Relaxed structures: Fm-3m TiN(100) on Pnnm RuAs2(010)

7 cells of TiN(100) on 4 of RuAs2(010), with [011] along [001]; the film is strained by +3.6% and +0.0% in the plane and −0.5% along its normal. The learned potential PET-MAD placed the film on the substrate, for up to three pairs of terminations. DFT then relaxed up to 6 Å on each side of the interface, with the rest of the substrate held and the rest of the film rigid, and the same atoms of each slab alone.

The interface (64 As, 42 N, 32 Ru and 42 Ti atoms), relaxed in r2SCAN+rVV10:
180
Lattice="2.9917 0 0 0 21.7097 0 0 0 50.4" pbc="T T F"
As 0.002 4.524 7.041
As 0.002 9.951 7.041
As 0.002 15.379 7.041
As 0.002 20.806 7.041
Ru 1.497 2.789 7.984
Ru 1.497 8.216 7.984
Ru 1.497 13.643 7.984
Ru 1.497 19.071 7.984
As 0.007 0.959 8.697
As 0.007 6.386 8.697
As 0.007 11.814 8.697
As 0.007 17.241 8.697
As 1.502 3.649 10.166
As 1.502 9.077 10.166
As 1.502 14.504 10.166
As 1.502 19.932 10.166
Ru 0.006 0.01 10.979
Ru 0.006 5.437 10.979
Ru 0.006 10.864 10.979
Ru 0.006 16.292 10.979
As 1.502 1.773 11.808
As 1.502 7.2 11.808
As 1.502 12.628 11.808
As 1.502 18.055 11.808
As 0 4.502 13.238
As 0 9.93 13.238
As 0 15.357 13.238
As 0 20.785 13.238
Ru 1.496 2.714 14.065
Ru 1.496 8.141 14.065
Ru 1.496 13.569 14.065
Ru 1.496 18.996 14.065
As 0 0.925 14.892
As 0 6.353 14.892
As 0 11.78 14.892
As 0 17.207 14.892
As 1.496 3.639 16.335
As 1.496 9.066 16.335
As 1.496 14.494 16.335
As 1.496 19.921 16.335
Ru 0 0 17.162
Ru 0 5.427 17.162
Ru 0 10.855 17.162
Ru 0 16.282 17.162
As 1.496 1.789 17.989
As 1.496 7.216 17.989
As 1.496 12.644 17.989
As 1.496 18.071 17.989
As 0 4.502 19.431
As 0 9.93 19.431
As 0 15.357 19.431
As 0 20.785 19.431
Ru 1.496 2.714 20.258
Ru 1.496 8.141 20.258
Ru 1.496 13.569 20.258
Ru 1.496 18.996 20.258
As 0 0.925 21.085
As 0 6.353 21.085
As 0 11.78 21.085
As 0 17.207 21.085
As 1.496 3.639 22.528
As 1.496 9.066 22.528
As 1.496 14.494 22.528
As 1.496 19.921 22.528
Ru 0 0 23.354
Ru 0 5.427 23.354
Ru 0 10.855 23.354
Ru 0 16.282 23.354
As 1.496 1.789 24.181
As 1.496 7.216 24.181
As 1.496 12.644 24.181
As 1.496 18.071 24.181
As 2.99 4.492 25.626
As 2.991 9.887 25.583
As 2.991 15.326 25.603
As 2.991 20.774 25.626
Ru 1.495 8.132 26.424
Ru 1.495 13.551 26.446
Ru 1.494 2.731 26.467
Ru 1.495 18.994 26.464
As 2.99 11.753 27.21
As 2.991 17.194 27.237
As 2.989 0.938 27.278
As 2.99 6.353 27.279
As 1.494 9.081 28.637
As 1.494 3.736 28.746
As 1.494 14.501 28.703
As 1.493 19.974 28.739
Ru 2.99 10.881 29.372
Ru 2.99 16.305 29.417
Ru 2.989 0.075 29.481
Ru 2.99 5.562 29.513
As 1.492 1.837 30.345
As 1.493 12.57 30.266
As 1.493 18.043 30.28
As 1.493 7.351 30.372
N 2.987 4.114 32.83
N 2.987 10.302 32.791
N 2.987 1.01 32.934
Ti 1.491 2.572 32.904
Ti 1.491 5.641 32.909
Ti 1.492 8.726 32.86
Ti 1.49 11.905 32.87
N 2.987 13.475 32.916
N 2.987 16.519 32.876
Ti 1.49 18.119 32.909
N 2.987 19.662 32.862
Ti 1.492 21.19 32.927
N 2.987 7.19 32.956
Ti 1.492 14.993 32.973
N 1.491 2.574 34.95
N 1.491 5.655 34.92
N 1.491 8.777 34.906
Ti 2.987 10.322 34.926
N 1.491 11.861 34.917
N 1.491 14.988 34.936
N 1.491 21.181 34.925
Ti 2.987 1.044 34.972
Ti 2.987 4.099 34.966
Ti 2.987 7.227 34.96
Ti 2.987 13.398 34.969
Ti 2.987 16.569 34.974
N 1.491 18.089 34.955
Ti 2.987 19.613 34.968
Ti 1.491 2.569 37.037
Ti 1.491 5.676 37.037
Ti 1.491 8.767 37.027
Ti 1.491 11.875 37.023
Ti 1.491 14.97 37.036
Ti 1.491 18.085 37.037
Ti 1.491 21.18 37.042
N 2.987 1.018 37.076
N 2.987 4.122 37.068
N 2.987 7.221 37.069
N 2.987 10.319 37.053
N 2.987 13.423 37.071
N 2.987 16.527 37.072
N 2.987 19.634 37.072
N 1.493 2.57 39.131
N 1.493 5.671 39.131
N 1.493 8.773 39.131
N 1.493 11.874 39.131
N 1.493 14.976 39.131
N 1.493 18.077 39.131
N 1.493 21.178 39.131
Ti 2.986 1.02 39.156
Ti 2.986 4.122 39.156
Ti 2.986 7.223 39.156
Ti 2.986 10.324 39.156
Ti 2.986 13.426 39.156
Ti 2.986 16.527 39.156
Ti 2.986 19.628 39.156
N 2.989 1.019 41.246
Ti 1.491 2.569 41.226
N 2.989 4.12 41.246
Ti 1.491 5.67 41.226
N 2.989 7.221 41.246
Ti 1.491 8.772 41.226
N 2.989 10.323 41.246
Ti 1.491 11.873 41.226
N 2.989 13.424 41.246
Ti 1.491 14.975 41.226
N 2.989 16.526 41.246
Ti 1.491 18.076 41.226
N 2.989 19.627 41.246
Ti 1.491 21.177 41.226
Ti 2.989 1.018 43.209
Ti 2.989 4.119 43.209
Ti 2.989 7.221 43.209
Ti 2.989 10.322 43.209
Ti 2.989 13.423 43.209
Ti 2.989 16.525 43.209
Ti 2.989 19.626 43.209
N 1.495 2.571 43.373
N 1.495 5.672 43.373
N 1.495 8.774 43.373
N 1.495 11.875 43.373
N 1.495 14.976 43.373
N 1.495 18.078 43.373
N 1.495 21.179 43.373

The strained slab of Fm-3m TiN(100) alone (42 N and 42 Ti atoms), relaxed in r2SCAN+rVV10:
84
Lattice="2.9917 0 0 0 21.7097 0 0 0 24" pbc="T T F"
N 2.987 1.019 6.729
N 2.987 4.12 6.729
N 2.987 7.222 6.729
N 2.987 10.323 6.729
N 2.987 13.424 6.729
N 2.987 16.526 6.729
N 2.987 19.627 6.729
Ti 1.492 2.569 6.886
Ti 1.49 5.671 6.886
Ti 1.491 8.772 6.886
Ti 1.491 11.873 6.886
Ti 1.491 14.975 6.886
Ti 1.491 18.076 6.886
Ti 1.49 21.177 6.886
N 1.491 2.57 8.847
N 1.491 5.671 8.847
N 1.491 8.772 8.847
N 1.491 11.874 8.847
N 1.491 14.975 8.847
N 1.491 18.076 8.847
N 1.491 21.178 8.847
Ti 2.987 1.019 8.887
Ti 2.987 4.12 8.888
Ti 2.987 7.222 8.887
Ti 2.987 10.323 8.887
Ti 2.987 13.424 8.887
Ti 2.987 16.526 8.887
Ti 2.987 19.627 8.888
Ti 1.492 2.57 10.935
Ti 1.491 5.671 10.935
Ti 1.492 8.773 10.935
Ti 1.491 11.874 10.935
Ti 1.491 14.975 10.935
Ti 1.491 18.077 10.935
Ti 1.491 21.177 10.935
N 2.987 1.019 10.98
N 2.987 4.12 10.98
N 2.987 7.221 10.98
N 2.987 10.323 10.98
N 2.987 13.424 10.98
N 2.987 16.526 10.98
N 2.987 19.627 10.98
N 1.493 2.57 13.037
N 1.493 5.671 13.037
N 1.493 8.772 13.037
N 1.493 11.874 13.037
N 1.493 14.975 13.037
N 1.493 18.077 13.037
N 1.493 21.178 13.037
Ti 2.986 1.02 13.062
Ti 2.986 4.121 13.062
Ti 2.986 7.223 13.062
Ti 2.986 10.324 13.062
Ti 2.986 13.425 13.062
Ti 2.986 16.527 13.062
Ti 2.986 19.628 13.062
Ti 1.491 2.569 15.133
Ti 1.491 5.67 15.133
Ti 1.491 8.771 15.133
Ti 1.491 11.873 15.133
Ti 1.491 14.974 15.133
Ti 1.491 18.076 15.133
Ti 1.491 21.177 15.133
N 2.989 1.018 15.152
N 2.989 4.12 15.152
N 2.989 7.221 15.152
N 2.989 10.322 15.152
N 2.989 13.424 15.152
N 2.989 16.525 15.152
N 2.989 19.627 15.152
Ti 2.989 1.017 17.116
Ti 2.989 4.119 17.116
Ti 2.989 7.22 17.116
Ti 2.989 10.322 17.116
Ti 2.989 13.423 17.116
Ti 2.989 16.524 17.116
Ti 2.989 19.626 17.116
N 1.494 2.57 17.279
N 1.494 5.672 17.279
N 1.494 8.773 17.279
N 1.494 11.875 17.279
N 1.494 14.976 17.279
N 1.494 18.077 17.279
N 1.494 21.179 17.279
